Relaxed surfaces of Zr5In4 (I4/mmm)

Miller indices refer to the conventional cell with roughly a = 3.2 Å, c = 39.0 Å. A slab's termination, or an adsorbate's site, needn't be the most stable one. Unless it was free, the lattice is the bulk crystal's, which may come from another functional.

A (109) slab (16 In and 20 Zr atoms), relaxed in r2SCAN:
36
Lattice="3.1429 0 0 -1.5714 24.6885 0 0 0 22.8292" pbc="T T F"
In 0 11.127 7.411
In 0 16.553 7.377
In 0 21.956 7.367
In 0 5.708 7.504
Zr 1.571 2.93 7.649
Zr 1.571 13.854 7.625
Zr 1.571 19.265 7.602
Zr 0 0.14 7.724
Zr 1.571 8.429 7.688
Zr 1.571 12.067 10.143
In 0 14.788 10.093
Zr 1.571 17.487 10.095
In 0 20.232 10.053
Zr 1.571 23.034 10.094
Zr 1.571 1.151 10.192
In 0 3.955 10.171
Zr 1.571 6.654 10.21
In 0 9.375 10.156
Zr 1.571 15.717 12.62
Zr 1.571 21.22 12.637
Zr 1.571 4.884 12.734
In 0 7.583 12.736
Zr 1.571 10.304 12.686
In 0 12.996 12.673
In 0 18.415 12.658
Zr 0 24.026 12.736
In 0 2.139 12.776
Zr 1.571 13.942 15.141
Zr 0 22.23 15.106
Zr 1.571 3.105 15.227
Zr 1.571 8.516 15.205
Zr 1.571 19.441 15.18
In 0 16.663 15.325
In 0 11.244 15.418
In 0 0.415 15.462
In 0 5.818 15.452

A (001) slab (4 In and 5 Zr atoms), relaxed in r2SCAN with the first 5 atoms held:
9
Lattice="3.1429 0 0 0 3.1429 0 0 0 33.0156" pbc="T T F"
Zr 0 0 11.937
In 1.571 1.571 14.155
Zr 0 0 16.373
In 1.571 1.571 18.594
Zr 0 0 20.902
Zr 0 0 7.569
In 1.571 1.571 9.721
Zr 1.571 1.571 23.187
In 0 0 25.514

A (1 0 11) slab (20 In and 25 Zr atoms), relaxed in r2SCAN with the first 16 atoms held:
45
Lattice="3.1429 0 0 -1.5714 26.6139 0 0 0 26.6445" pbc="T T F"
Zr 1.571 18.449 11.236
In 0 21.156 11.482
Zr 1.571 23.863 11.728
In 0 26.573 11.975
Zr 0 2.734 12.279
Zr 1.571 5.508 12.582
In 0 8.284 12.886
Zr 1.571 10.993 13.134
In 0 13.7 13.38
Zr 1.571 16.407 13.626
In 0 19.115 13.872
Zr 1.571 21.822 14.118
In 0 24.531 14.365
Zr 0 0.693 14.669
Zr 1.571 3.467 14.972
In 0 6.242 15.276
Zr 0 6.989 7.686
Zr 1.571 9.601 7.911
In 0 12.382 7.973
Zr 1.571 15.067 8.446
In 0 17.786 8.446
Zr 1.571 20.493 8.933
In 0 23.203 8.943
In 1.571 1.965 9.394
Zr 1.571 25.893 9.436
Zr 0 4.773 9.946
Zr 1.571 7.544 10.255
In 0 10.351 10.506
Zr 1.571 13.028 10.765
In 0 15.761 10.992
Zr 1.571 8.98 15.52
In 0 11.66 15.746
Zr 1.571 14.379 16.009
In 0 17.052 16.211
Zr 1.571 19.804 16.482
In 0 22.518 16.97
Zr 1.571 25.261 16.983
Zr 1.571 1.446 17.211
In 0 4.249 17.801
Zr 1.571 6.93 17.813
In 0 9.585 18.315
Zr 1.571 12.266 18.297
In 0 14.902 18.828
Zr 1.571 17.571 18.773
In 0 20.108 19.143

A (1 0 11) slab (40 In and 50 Zr atoms), relaxed in r2SCAN:
90
Lattice="3.1429 0 0 0 53.2278 0 0 0 26.9486" pbc="T T F"
In 1.571 2.827 7.559
In 0 29.695 7.569
Zr 0 0.213 7.668
Zr 0 5.444 8.081
In 1.571 8.123 8.088
Zr 1.571 32.218 8.058
In 0 34.876 8.097
Zr 0 10.903 8.722
Zr 1.571 37.618 8.805
Zr 1.571 13.692 8.945
In 0 16.455 9.061
Zr 0 40.383 9.102
In 1.571 43.106 9.138
In 1.571 48.449 9.415
Zr 1.571 19.139 9.542
In 0 21.834 9.488
Zr 0 45.776 9.543
In 0 27.204 9.686
Zr 1.571 24.539 9.933
Zr 0 51.176 9.859
In 1.571 0.666 10.172
Zr 1.571 29.94 10.23
Zr 0 3.338 10.355
In 1.571 6.082 10.633
In 0 32.735 10.625
Zr 0 8.853 10.925
Zr 1.571 35.515 10.973
Zr 1.571 11.626 11.287
Zr 0 38.287 11.388
In 0 14.412 11.552
In 1.571 41.059 11.74
Zr 1.571 17.09 11.842
Zr 0 43.727 11.91
In 0 19.806 12.102
In 1.571 46.452 12.073
Zr 0 49.131 12.203
Zr 1.571 22.462 12.284
In 0 25.179 12.459
Zr 1.571 27.856 12.529
In 1.571 51.834 12.48
Zr 0 1.319 12.755
In 0 30.597 12.865
In 1.571 4.036 12.983
Zr 0 6.819 13.314
Zr 1.571 33.411 13.289
Zr 1.571 9.588 13.635
Zr 0 36.225 13.66
In 0 12.372 13.966
In 1.571 39.038 14.083
Zr 1.571 15.089 14.193
Zr 0 41.779 14.42
In 0 17.801 14.469
In 1.571 44.456 14.49
Zr 1.571 20.504 14.746
Zr 0 47.173 14.664
In 1.571 49.829 14.847
In 0 23.184 14.875
Zr 1.571 25.908 15.039
Zr 0 52.545 15.106
In 0 28.577 15.209
In 1.571 1.995 15.397
Zr 1.571 31.348 15.561
Zr 0 4.782 15.661
Zr 1.571 7.554 16.023
Zr 0 34.121 15.976
In 0 10.325 16.316
In 1.571 36.901 16.324
Zr 1.571 13.07 16.594
Zr 0 39.695 16.719
In 0 15.741 16.776
Zr 0 45.096 17.015
Zr 1.571 18.459 17.09
In 1.571 42.431 17.263
Zr 1.571 23.859 17.405
Zr 0 50.496 17.406
In 0 21.186 17.534
In 1.571 47.802 17.461
In 0 26.529 17.811
Zr 1.571 29.252 17.846
In 1.571 53.18 17.888
Zr 0 2.716 18.004
Zr 0 32.017 18.143
Zr 1.571 5.504 18.227
In 0 8.284 18.86
Zr 1.571 10.963 18.868
In 1.571 34.759 18.852
Zr 0 37.417 18.891
Zr 1.571 16.195 19.281
In 0 13.581 19.39
In 1.571 39.941 19.379

A (1 0 11) slab (20 In and 25 Zr atoms), relaxed in r2SCAN with the first 17 atoms held:
45
Lattice="3.1429 0 0 -1.5714 26.6139 0 0 0 26.7024" pbc="T T F"
Zr 1.571 11.632 11.236
In 0 14.407 11.54
Zr 1.571 17.116 11.787
In 0 19.824 12.033
Zr 1.571 22.531 12.279
In 0 25.239 12.526
Zr 0 1.332 12.771
In 1.571 4.041 13.019
Zr 0 6.817 13.323
Zr 1.571 9.591 13.626
In 0 12.366 13.93
Zr 1.571 15.075 14.177
In 0 17.782 14.423
Zr 1.571 20.49 14.669
In 0 23.198 14.915
Zr 1.571 25.905 15.161
In 1.571 2 15.408
In 1.571 2.814 7.586
Zr 0 0.2 7.697
Zr 0 5.433 8.098
In 1.571 8.107 8.086
Zr 0 10.889 8.693
Zr 1.571 13.702 8.927
In 0 16.461 9.019
Zr 1.571 19.152 9.482
In 0 21.841 9.465
Zr 1.571 24.564 9.914
In 1.571 0.67 10.196
Zr 0 3.344 10.381
In 1.571 6.083 10.646
Zr 0 8.851 10.916
Zr 0 4.775 15.682
Zr 1.571 7.533 16.031
In 0 10.291 16.267
Zr 1.571 13.053 16.54
Zr 1.571 18.448 16.969
In 0 15.777 17.053
In 0 21.147 17.458
Zr 1.571 23.857 17.473
In 0 26.545 17.929
Zr 0 2.686 18.023
Zr 1.571 5.469 18.248
Zr 1.571 10.864 18.816
In 0 8.215 18.889
In 0 13.398 19.208

A (1 0 17) slab (24 In and 30 Zr atoms), relaxed in r2SCAN:
54
Lattice="3.1429 0 0 -1.5714 33.5136 0 0 0 26.128" pbc="T T F"
In 0 11.285 7.5
In 0 3.501 7.906
Zr 1.571 29.061 8.153
Zr 1.571 21.357 8.274
Zr 1.571 13.674 8.422
In 0 23.899 8.715
In 0 16.266 8.844
Zr 1.571 5.877 8.858
Zr 0 31.54 8.983
In 0 8.505 9.054
In 0 0.693 9.495
Zr 1.571 26.449 9.837
Zr 1.571 18.752 9.92
Zr 1.571 11.012 10.157
Zr 1.571 3.208 10.564
In 0 21.318 10.817
Zr 0 29.028 10.795
In 0 13.612 11.042
In 0 5.816 11.476
Zr 1.571 23.918 11.636
Zr 1.571 16.19 11.694
In 1.571 31.669 11.701
Zr 1.571 8.448 11.954
Zr 1.571 0.732 12.39
In 0 18.75 12.587
Zr 0 26.538 12.569
In 0 11.069 12.852
In 0 3.348 13.276
In 1.571 29.181 13.541
Zr 1.571 21.392 13.559
Zr 1.571 13.685 13.738
Zr 1.571 5.969 14.174
In 0 16.262 14.427
Zr 0 31.741 14.434
Zr 0 24.012 14.492
In 0 8.6 14.652
In 0 0.805 15.085
Zr 1.571 18.902 15.333
In 1.571 26.613 15.311
Zr 1.571 11.208 15.564
Zr 1.571 3.405 15.971
Zr 0 29.179 16.208
Zr 0 21.482 16.291
In 0 13.724 16.633
In 0 5.912 17.074
Zr 1.571 16.391 17.145
Zr 1.571 8.539 17.27
In 1.571 31.665 17.284
In 1.571 24.031 17.413
Zr 1.571 0.742 17.706
Zr 0 26.574 17.854
Zr 0 18.87 17.975
In 0 10.916 18.222
In 0 3.132 18.628

A (1 0 13) slab (20 In and 25 Zr atoms), relaxed in r2SCAN with the first 19 atoms held:
45
Lattice="3.1429 0 0 -1.5714 28.7547 0 0 0 27.7371" pbc="T T F"
In 0 14.913 11.719
Zr 0 1.843 11.924
Zr 1.571 17.59 12.19
Zr 1.571 4.583 12.456
In 0 20.268 12.66
In 0 7.323 12.99
Zr 1.571 22.946 13.13
Zr 1.571 10.002 13.461
In 0 25.625 13.602
In 0 12.68 13.931
Zr 1.571 28.365 14.135
Zr 1.571 15.358 14.402
Zr 1.571 2.35 14.668
In 0 18.035 14.872
In 0 5.09 15.201
Zr 1.571 20.713 15.342
Zr 1.571 7.77 15.673
In 0 23.392 15.813
In 0 10.447 16.143
Zr 0 6.53 7.705
Zr 1.571 9.095 8.137
In 0 11.844 8.42
Zr 1.571 14.468 9.126
In 0 17.174 9.352
Zr 0 4.238 9.792
Zr 1.571 19.821 10.07
Zr 1.571 6.853 10.342
In 0 22.52 10.289
In 0 9.607 10.786
Zr 1.571 25.16 11.001
In 0 27.856 11.188
Zr 1.571 12.231 11.264
Zr 1.571 26.119 16.282
Zr 1.571 13.123 16.611
Zr 1.571 0.14 16.73
In 0 15.754 17.036
Zr 1.571 18.439 17.545
In 0 2.872 17.56
Zr 1.571 5.547 17.791
In 0 20.99 17.989
In 0 8.153 18.509
Zr 1.571 10.829 18.729
In 0 13.411 19.463
Zr 1.571 16.075 19.633
In 0 18.582 20.213

A (108) slab (32 In and 40 Zr atoms), relaxed in r2SCAN:
72
Lattice="3.1429 0 0 0 46.0653 0 0 0 26.0451" pbc="T T F"
In 1.571 43.16 7.739
Zr 0 45.783 7.657
In 0 20.102 7.807
Zr 1.571 17.54 8.317
Zr 0 40.569 8.339
In 0 14.838 8.414
In 1.571 37.887 8.46
Zr 1.571 12.136 8.86
Zr 0 35.173 8.868
In 1.571 6.522 9.141
In 0 29.558 9.142
Zr 0 9.391 9.221
Zr 1.571 32.428 9.219
Zr 0 3.89 9.645
In 0 24.212 9.71
Zr 1.571 26.917 9.663
In 1.571 1.222 9.787
Zr 1.571 21.496 10.115
Zr 0 44.494 10.285
In 0 18.799 10.639
In 1.571 41.814 10.659
Zr 1.571 16.075 10.999
Zr 0 39.142 11.058
In 0 13.417 11.269
In 1.571 36.465 11.279
Zr 1.571 10.653 11.581
Zr 0 33.693 11.58
Zr 0 7.875 11.752
Zr 1.571 30.908 11.752
In 1.571 5.103 11.994
In 0 28.142 11.997
Zr 0 2.382 12.326
Zr 1.571 25.424 12.316
In 0 22.733 12.555
In 1.571 45.761 12.652
Zr 1.571 20.047 13.023
Zr 0 43.047 13.022
In 0 17.332 13.394
In 1.571 40.36 13.49
Zr 1.571 14.646 13.719
Zr 0 37.67 13.729
In 1.571 34.952 14.048
In 0 11.925 14.051
Zr 1.571 9.153 14.293
Zr 0 32.186 14.293
Zr 0 6.375 14.464
Zr 1.571 29.401 14.465
In 1.571 3.612 14.776
In 0 26.629 14.766
Zr 0 0.953 15.046
Zr 1.571 23.952 14.987
In 0 21.28 15.386
In 1.571 44.295 15.406
Zr 1.571 18.6 15.76
Zr 0 41.598 15.931
In 0 15.807 16.258
In 1.571 38.882 16.336
Zr 1.571 13.139 16.4
Zr 0 36.177 16.382
Zr 1.571 7.638 16.824
Zr 0 30.666 16.826
In 0 10.507 16.905
In 1.571 33.536 16.903
Zr 0 4.892 17.185
Zr 1.571 27.921 17.177
In 1.571 2.191 17.631
In 0 25.207 17.585
Zr 1.571 22.525 17.706
Zr 0 45.554 17.729
In 1.571 42.992 18.238
In 0 19.934 18.306
Zr 1.571 17.311 18.388
